Relaxed structures: amorphous Sn40In28Al25Ga7 oxide

A learned potential made each cell by melting and quenching, and DFT then relaxed it at 0 K.

A cell of the glass, with its volume free (Al9Ga3In10O63Sn15), relaxed in r2SCAN+rVV10:
100
Lattice="10.6382 0 0 0 10.6382 0 0 0 10.6382" pbc="T T T"
In 8.31 2.188 0.378
O 3.127 8.266 0.491
Ga 9.862 8.132 0.579
Sn 6.84 7.79 0.906
O 8.358 9.179 0.908
In 3.975 10.277 0.921
O 5.487 6.327 1.128
O 6.024 3.371 1.239
O 2.165 5.114 1.175
O 0.64 9.26 1.248
In 10.615 5.021 1.31
O 9.272 3.426 1.727
O 1.184 1.776 1.759
O 3.996 1.942 1.764
In 3.433 6.664 1.836
O 9.804 6.788 2.022
O 7.476 1.317 2.066
Al 5.875 4.895 2.128
O 5.594 10.16 2.452
In 2.611 3.31 2.629
O 2.977 10.192 2.75
Sn 5.707 1.754 2.812
In 7.924 10.029 2.783
O 9.766 0.377 2.852
O 4.23 4.896 2.888
O 7.074 7.962 2.881
Sn 1.039 10.414 2.872
O 7.392 5.195 3.037
Sn 10.07 2.339 3.186
O 0.604 4.052 3.313
Sn 8.577 6.835 3.566
O 3.643 7.698 3.645
Sn 4.489 9.583 4.111
O 5.922 3.153 4.321
O 0.86 9.023 4.323
O 4.756 0.917 4.442
O 0.83 1.407 4.42
O 8.621 2.69 4.59
O 9 8.507 4.567
O 3.042 3.219 4.722
O 1.792 5.908 4.743
O 7.466 10.609 4.749
O 9.336 5.49 4.829
Al 0.388 4.867 4.896
Sn 7.442 4.395 4.976
In 3.893 5.177 5.019
O 5.964 5.787 5.173
Sn 2.289 7.78 5.25
O 5.849 8.722 5.34
Ga 7.969 1.367 5.74
Al 7.63 9.041 5.67
O 3.17 9.525 5.665
Sn 4.543 2.329 5.839
Al 10.47 9.236 5.803
O 0.306 3.688 6.185
Al 5.662 7.162 6.245
Sn 1.163 1.845 6.373
O 3.845 6.907 6.356
O 7.462 7.463 6.529
O 0.631 7.772 6.502
O 6.297 1.686 6.708
O 8.992 9.694 6.709
O 4.469 4.114 6.825
O 0.784 10.516 6.838
O 3.092 1.494 6.943
O 7.688 4.222 6.93
O 8.926 1.611 7.316
In 2.857 10.171 7.674
O 9.498 6.14 8.102
Sn 7.244 2.72 8.181
O 5.798 6.475 8.154
O 4.77 9.501 8.229
O 0.812 2.254 8.315
In 10.228 4.042 8.252
Al 4.873 4.876 8.348
O 1.4 5.288 8.413
Sn 0.589 7.115 8.405
Sn 7.802 7.124 8.435
Sn 9.16 10.532 8.598
O 2.231 8.342 8.697
O 7.526 9.153 8.785
O 5.636 3.5 9.155
In 4.201 7.67 9.247
O 7.367 0.934 9.333
O 10.34 8.968 9.295
Al 6.062 10.205 9.309
O 8.519 3.563 9.449
O 3.739 5.592 9.506
O 2.205 0.007 10.037
Al 2.213 4.684 9.953
O 2.95 3.017 10.122
O 5.03 0.804 10.208
O 9.922 0.978 10.203
Sn 1.183 1.804 10.267
O 0.538 3.84 10.327
O 8.101 6.771 10.383
Al 1.555 8.919 10.377
O 0.637 7.053 10.475
O 5.582 8.896 10.539
Ga 4.723 2.603 10.606

A cell of the glass, with its volume free (Al9Ga2In11O63Sn15), relaxed in r2SCAN+rVV10:
100
Lattice="10.5874 0 0 0 10.5874 0 0 0 10.5874" pbc="T T T"
O 5.564 3.129 0.09
Sn 9.441 0.936 0.172
Sn 7.975 6.914 0.211
Al 2.485 7.53 0.259
Sn 10.237 4.495 0.445
O 3.43 0.916 0.459
Al 4.558 4.606 0.521
O 1.604 9.139 0.51
O 6.35 5.636 0.756
O 5.835 0.085 1.13
O 0.783 1.203 1.068
In 7.258 3.505 1.081
O 6.547 8.181 1.11
O 1.056 6.783 1.172
Al 0.02 8.424 1.246
O 3.71 7.985 1.51
O 9.464 9.967 1.511
O 8.139 1.593 1.614
In 2.296 2.578 1.638
O 0.946 4.076 1.85
O 8.822 4.494 1.939
O 9.122 7.341 1.908
Al 4.58 0.803 2.224
Ga 7.312 0.115 2.336
O 4.277 5.104 2.265
Sn 5.329 6.93 2.258
O 4.139 2.505 2.542
In 0.192 0.5 2.989
In 1.046 5.811 3.027
O 6.465 3.772 3.089
Ga 2.942 8.757 3.079
O 0.971 9.102 3.063
O 3.365 0.001 3.266
Al 8.269 7.782 3.371
O 5.938 0.708 3.559
Al 4.734 3.857 3.625
O 6.9 6.64 3.575
O 7.538 9.363 3.555
O 1.583 1.91 3.815
O 4.802 8.306 3.834
O 2.363 7.184 3.945
Sn 8.183 4.14 4.002
O 9.471 2.526 4.157
O 10.033 5.077 4.25
O 2.091 4.59 4.494
O 9.435 7.733 4.626
O 9.741 10.581 4.67
O 4.685 5.332 4.889
Sn 5.956 9.718 4.878
Sn 3.083 1.218 5.044
O 4.363 2.804 5.124
In 0.57 3.36 5.211
In 0.424 8.897 5.239
O 7.298 2.86 5.497
Sn 8.559 1.304 5.554
Sn 2.8 6.093 5.578
O 7.685 5.317 5.691
Sn 6.083 6.524 5.664
O 1.927 10.264 5.949
O 4.509 0.021 5.984
In 9.55 6.226 5.978
O 6.626 8.315 6.133
O 1.086 7.029 6.283
O 7.183 0.246 6.562
O 1.868 2.274 6.568
O 3.948 7.461 6.581
In 5.587 3.418 6.778
O 10.357 4.518 6.997
O 9.707 1.828 7.123
O 10.223 9.688 7.109
In 3.548 9.409 7.396
O 2.806 5.17 7.502
O 5.644 5.519 7.505
Sn 0.82 0.719 7.611
O 9.363 7.168 7.787
Al 6.935 0.948 8.184
O 4.154 2.686 8.225
O 7.079 2.696 8.181
In 8.955 3.597 8.189
In 0.643 6.497 8.372
Sn 2.306 3.502 8.546
Sn 4.134 6.545 8.453
Sn 9.17 8.999 8.644
O 2.417 10.497 8.642
O 2.3 7.503 9.029
O 4.674 8.475 8.982
O 5.444 0.546 9.068
O 1.193 2.026 9.177
O 7.358 8.189 9.259
O 8.003 0.114 9.375
O 0.911 4.769 9.483
O 10.576 10.496 9.483
Al 4.464 1.948 9.864
O 8.794 5.319 9.86
Sn 5.977 9.424 10.137
O 9.264 2.859 10.179
O 9.828 7.936 10.212
Al 1.798 0.155 10.339
O 3.87 6.056 10.349
O 3.202 3.482 10.472

A cell of the glass, with its volume free (Al9Ga3In10O61Sn14), relaxed in r2SCAN+rVV10:
97
Lattice="10.6499 0 0 0 10.6499 0 0 0 10.6499" pbc="T T T"
O 4.722 3.974 0.118
O 1.431 3.236 0.154
O 1.233 9.423 0.459
O 9.782 3.998 0.564
O 9.927 1.455 0.846
O 5.133 10.379 0.846
Sn 3.114 10.565 0.828
O 8.363 6.663 0.992
Sn 5.745 2.437 1.131
O 3.739 1.927 1.231
O 5.118 6.522 1.278
O 3.52 8.652 1.27
O 7.212 3.743 1.467
O 9.206 9.112 1.493
Sn 1.882 7.669 1.704
Sn 5.5 8.484 1.721
Sn 0.069 10.478 1.831
Sn 0.658 4.232 1.871
O 0.432 6.227 2.031
O 6.915 1.089 2.108
O 1.92 0.685 2.258
In 6.74 5.599 2.315
In 8.619 2.268 2.391
Sn 9.302 7.43 2.682
O 2.408 3.902 2.797
O 0.643 8.633 2.926
Al 3.012 2.161 2.999
O 7.018 7.792 2.951
O 4.88 2.439 3.323
O 10.126 3.542 3.319
O 9.789 0.689 3.377
O 2.94 7.256 3.486
O 4.91 9.448 3.459
O 8.529 5.799 3.655
O 5.321 5.207 3.86
In 5.915 0.605 3.954
O 7.639 3.182 4.244
In 3.101 5.32 4.28
Al 8.988 4.31 4.46
O 9.428 8.319 4.542
O 2.619 1.693 4.605
Ga 4.01 8.389 4.709
O 7.547 10.313 4.715
Sn 5.725 3.546 4.938
In 1.036 7.884 5.037
In 7.309 8.267 5.033
O 1.057 5.706 5.053
Sn 9.56 10.49 5.152
O 0.903 9.953 5.305
Al 2.297 0.383 5.633
O 5.558 1.668 5.796
O 3.951 4.295 5.854
O 5.458 7.869 5.91
O 3.721 9.97 5.863
O 2.935 7.521 6.089
O 9.299 4.407 6.218
O 9.863 1.403 6.417
O 7.947 7.037 6.638
O 6.599 4.173 6.652
Sn 0.319 5.286 6.9
O 8.712 9.658 6.867
O 1.423 3.591 6.995
O 0.217 7.381 6.992
O 1.819 0.951 7.216
Al 3.165 3.79 7.288
Al 0.444 2.162 7.413
In 6.341 6.064 7.434
Sn 4.174 8.65 7.426
Ga 9.19 8.048 7.521
Al 8.2 3.675 7.595
Sn 5.699 1.469 7.788
O 7.611 1.984 7.836
O 4.01 2.461 8.075
In 9.054 0.468 8.32
O 5.425 10.134 8.309
O 9.807 3.302 8.517
O 4.875 7.039 8.507
O 2.603 9.009 8.633
O 0.154 9.5 8.603
O 7.662 4.98 8.738
Al 1.567 10.623 8.687
O 3.086 4.662 8.822
O 0.367 5.753 8.881
O 0.291 1.301 9.059
Sn 1.001 7.741 9.089
O 9.261 7.615 9.344
O 2.764 0.814 9.752
O 7.97 10.288 9.812
O 5.873 1.509 9.899
Sn 3.242 2.854 10.002
In 9.121 5.532 10.026
Al 6.181 10.321 10.027
Al 10.443 2.628 10.186
In 4.137 5.96 10.17
O 2.147 6.791 10.542
O 6.449 8.535 10.577
Ga 8.295 8.57 10.627

A cell of the glass, with its volume free (Al10Ga2In10O63Sn15), relaxed in r2SCAN+rVV10:
100
Lattice="10.6618 0 0 0 10.6618 0 0 0 10.6618" pbc="T T T"
O 1.708 8.813 0.181
Sn 9.473 5.332 0.439
Sn 6.698 7.561 0.396
Al 4.343 0.51 0.461
O 0.212 1.858 0.646
In 1.985 3.061 0.559
O 5.267 2.086 0.718
O 7.137 9.444 0.901
O 2.689 0.97 1.137
Sn 3.413 8.149 1.05
O 7.794 6.17 1.345
In 0.721 10.237 1.333
O 8.695 3.844 1.605
O 5.161 7.157 1.57
Sn 9.057 1.901 1.716
O 2.745 6.448 1.941
O 10.376 6.186 1.96
O 4.939 0.301 2.263
O 9.232 0.035 2.403
O 1.6 4.101 2.408
Al 5.341 2.239 2.467
O 5.71 4.051 2.479
Al 1.29 5.811 2.624
O 0.397 8.616 2.579
O 2.89 9.234 2.723
Al 3.229 0.389 2.935
In 6.939 10.101 2.873
Sn 7.485 4.89 2.989
In 4.386 5.63 2.973
O 6.962 1.61 3.167
O 1.352 0.592 3.313
O 3.708 2.286 3.355
Ga 9.831 7.447 3.354
O 8.266 8.434 3.535
O 9.982 2.258 3.591
In 1.363 2.696 3.829
Al 1.619 8.576 3.915
O 5.833 8.835 4.111
O 6.136 6.009 4.169
O 1.035 6.724 4.159
Sn 10.142 0.31 4.293
O 8.798 6.043 4.315
O 7.95 3.683 4.495
O 3.687 0.291 4.708
O 3.518 5.33 4.865
Sn 7.268 7.483 5.007
O 0.158 9.181 4.955
O 8.303 0.224 5.231
Al 3.92 2.024 5.219
O 2.874 8.313 5.196
Sn 7.18 1.929 5.3
O 5.436 2.937 5.359
Sn 4.53 9.374 5.528
O 2.304 2.816 5.621
Al 8.623 4.575 5.877
O 0.302 0.893 6.124
In 5.21 4.973 6.113
In 2.138 6.547 6.092
O 6.03 0.208 6.316
O 7.313 5.721 6.513
O 6.044 8.28 6.538
O 10.206 4.739 6.58
O 8.485 8.313 6.649
O 8.015 3.043 6.815
O 3.837 1.388 6.952
In 10.404 9.543 7.014
Al 7.357 9.797 6.994
Sn 1.896 1.555 7.175
O 4.162 6.615 7.251
O 1.049 7.997 7.493
O 3.989 9.504 7.661
O 1.837 5.322 7.828
Al 5.01 0.444 8.013
O 4.588 4.084 7.967
O 8.72 10.552 7.968
In 8.014 6.796 8.186
Ga 5.091 8.057 8.274
O 6.236 1.7 8.419
Sn 0.219 4.288 8.396
O 1.188 0.13 8.464
O 6.414 9.688 8.644
O 9.833 2.504 8.791
O 1.536 2.648 8.839
Sn 7.898 2.631 8.807
Sn 3.507 5.5 8.875
In 2.241 8.951 8.886
O 9.174 5.327 9.117
O 6.119 6.836 9.254
O 4.065 1.105 9.435
Al 0.16 1.218 9.566
Sn 5.085 2.962 9.612
O 6.847 3.993 9.742
O 3.505 7.303 9.682
O 8.441 7.974 9.882
Sn 8.173 10.056 9.91
O 10.129 10.353 10.258
O 3.592 4.189 10.439
O 0.588 4.603 10.42
O 8.053 1.383 10.606
O 4.466 9.462 10.661

A cell of the glass, with its volume free (Al9Ga3In10O63Sn15), relaxed in r2SCAN+rVV10:
100
Lattice="10.6966 0 0 0 10.6966 0 0 0 10.6966" pbc="T T T"
Sn 8.141 7.589 0.09
O 4.085 5.277 0.167
O 7.909 1.708 0.314
Al 4.201 10.57 0.273
Sn 4.001 7.298 0.399
O 5.649 3.09 0.645
O 2.067 7.807 0.637
O 10.036 8.359 0.559
O 7.442 9.336 0.987
O 5.952 6.758 1.117
O 3.621 1.139 1.33
O 4.116 9.16 1.279
Sn 3.796 3.075 1.37
O 0.321 5.819 1.606
O 10.168 2.777 1.765
In 9.177 4.675 1.91
O 8.475 6.684 1.871
O 1.168 10.032 1.856
Sn 6.953 1.974 2.069
Al 2.564 8.855 2.327
O 2.584 4.252 2.421
Sn 10.353 7.538 2.388
O 7.299 3.909 2.481
O 3.64 7.143 2.618
O 8.579 0.728 2.694
In 10.685 0.852 2.722
O 5.983 0.283 2.788
Ga 5.533 6.973 2.889
Sn 7.532 9.683 3.025
O 5.027 2.636 3.229
O 1.365 7.848 3.401
Al 3.184 5.619 3.452
O 9.254 8.719 3.519
Ga 1.044 4.006 3.587
O 4.928 5.418 3.719
O 10.082 4.733 3.862
O 3.136 9.692 3.883
O 0.889 2.237 4.003
O 6.486 8.026 3.998
In 4.357 0.696 4.19
Sn 6.218 4.007 4.263
O 0.336 10.458 4.612
O 2.084 5.145 4.722
O 7.669 2.75 4.778
O 7.497 5.501 4.848
O 7.785 10.13 5.002
Sn 1.716 8.782 5.18
Ga 9.508 9.494 5.319
O 3.015 1.94 5.389
Al 7.024 7.062 5.463
In 9.139 4.095 5.608
Sn 1.159 1.235 5.789
O 10.602 8.058 5.888
In 7.589 1.166 6.039
O 5.408 1.142 6.051
O 5.31 3.838 6.086
O 9.787 1.953 6.204
O 2.644 7.447 6.388
O 2.152 10.194 6.545
Al 4.075 2.647 6.618
O 5.751 6.553 6.696
O 7.891 7.894 6.737
In 1.794 5.533 6.804
O 10.464 4.974 7.033
O 9.592 10.261 7.089
Al 6.081 4.894 7.264
O 7.788 4.526 7.382
O 5.062 9.445 7.394
O 2.992 3.868 7.481
O 0.972 1.532 7.824
Al 5.385 0.423 7.87
Al 9.873 1.132 7.899
In 9.764 8.28 7.852
O 7.134 0.797 8.048
In 2.932 8.797 8.047
O 4.062 1.593 8.09
Sn 6.217 7.972 8.113
O 9.227 2.605 8.705
Sn 9.269 4.688 8.715
O 5.255 4.522 8.764
O 2.278 5.916 8.902
O 0.932 8.508 8.863
Al 3.454 4.592 9.126
Sn 2.388 1.602 9.202
O 4.435 7.801 9.232
O 7.814 8.888 9.153
O 9.554 6.667 9.282
O 6.878 6.563 9.486
O 9.633 0.272 9.614
O 2.879 10.376 9.71
Sn 7.589 0.05 9.947
O 5.552 0.064 9.858
O 0.061 4.253 10.018
O 2.966 3.216 10.178
In 0.801 6.388 10.29
Sn 9.959 2.367 10.546
In 0.75 9.816 10.505
O 0.99 1.338 10.632
O 8.151 4.529 10.567
Sn 6.173 4.908 10.568

A cell of the glass, with its volume free (Al9Ga2In11O63Sn15), relaxed in r2SCAN+rVV10:
100
Lattice="10.8277 0 0 0 10.8277 0 0 0 10.8277" pbc="T T T"
O 9.88 9.152 0.118
Sn 8.014 10.205 0.165
O 9.378 0.858 0.535
O 9.892 6.089 0.499
O 4.491 2.574 0.798
O 10.568 3.305 0.785
Sn 6.642 7.277 0.948
In 3.491 7.862 0.898
Sn 0.889 5.194 1.033
O 6.34 0.114 1.15
O 1.295 0.707 1.296
O 2.41 3.965 1.53
Sn 8.824 4.551 1.49
O 1.464 7.089 1.458
O 7.885 8.686 1.626
In 10.247 8.152 1.861
O 4.987 6.921 2.027
O 3.55 9.592 2.047
Sn 10.351 1.645 2.063
O 7.337 5.707 2.065
O 8.505 2.834 2.379
O 10.54 4.823 2.672
In 5.27 10.597 2.896
Sn 2.084 10.613 3.007
O 3.601 1.183 3.142
O 0.164 9.807 3.116
Sn 2.895 3.075 3.319
O 1.06 1.914 3.49
In 5.702 5.524 3.454
O 9.169 0.77 3.561
O 9.714 7.175 3.582
O 3.765 4.855 3.678
O 6.254 3.596 4.098
Sn 7.903 2.31 4.215
O 6.427 0.935 4.274
Sn 0.053 5.686 4.41
Al 10.07 10.419 4.557
O 1.354 4.095 4.677
O 2.405 9.762 4.734
O 6.575 6.75 4.876
O 1.503 6.837 4.938
O 9.655 3.173 4.985
O 5.475 9.519 4.988
Al 0.477 2.489 5.157
O 3.59 2.874 5.307
In 8.487 7.447 5.259
O 3.847 7.213 5.529
Al 2.376 8.234 5.502
O 0.086 0.751 5.572
O 9.171 9.383 5.63
Al 5.506 3.095 5.674
In 3.063 5.235 5.659
Al 5.986 0.135 5.81
O 9.636 5.803 5.938
O 7.266 2.799 6.224
Sn 5.537 7.876 6.233
O 5.104 1.453 6.616
O 4.959 4.477 6.656
In 9.085 3.964 6.85
O 7.331 0.139 6.915
O 1.183 2.651 6.886
O 7.428 8.12 7.038
Sn 3.229 1.988 7.084
O 2.077 8.389 7.251
O 2.428 0.247 7.376
O 1.954 5.098 7.405
Al 8.323 9.61 7.42
In 0.284 0.721 7.629
O 5.05 9.284 7.849
Ga 7.28 1.73 7.918
O 9.189 2.066 7.904
O 7.814 5.199 7.928
O 5.422 6.825 8.02
O 9.866 10.005 8.166
Sn 5.871 4.902 8.423
Al 1.273 3.743 8.461
In 1.702 6.733 8.531
O 10.381 4.396 8.606
Sn 3.168 9.551 8.562
O 5.993 2.885 8.767
O 3.036 3.056 8.772
O 10.515 7.303 8.903
Al 6.232 8.155 8.999
O 7.598 9.323 9.199
O 0.764 1.955 9.402
Sn 9.088 5.845 9.403
Al 10.612 9.019 9.398
O 1.278 9.969 9.495
O 7.447 1.044 9.724
O 2.899 7.886 9.751
O 3.626 0.3 9.887
In 9.442 2.446 9.941
O 1.767 4.91 10.024
O 7.388 6.817 9.953
O 4.867 5.262 10.138
Ga 1.826 0.71 10.374
In 5.493 1.306 10.423
O 8.259 4.157 10.429
Sn 3.55 3.912 10.595
O 5.416 8.378 10.609
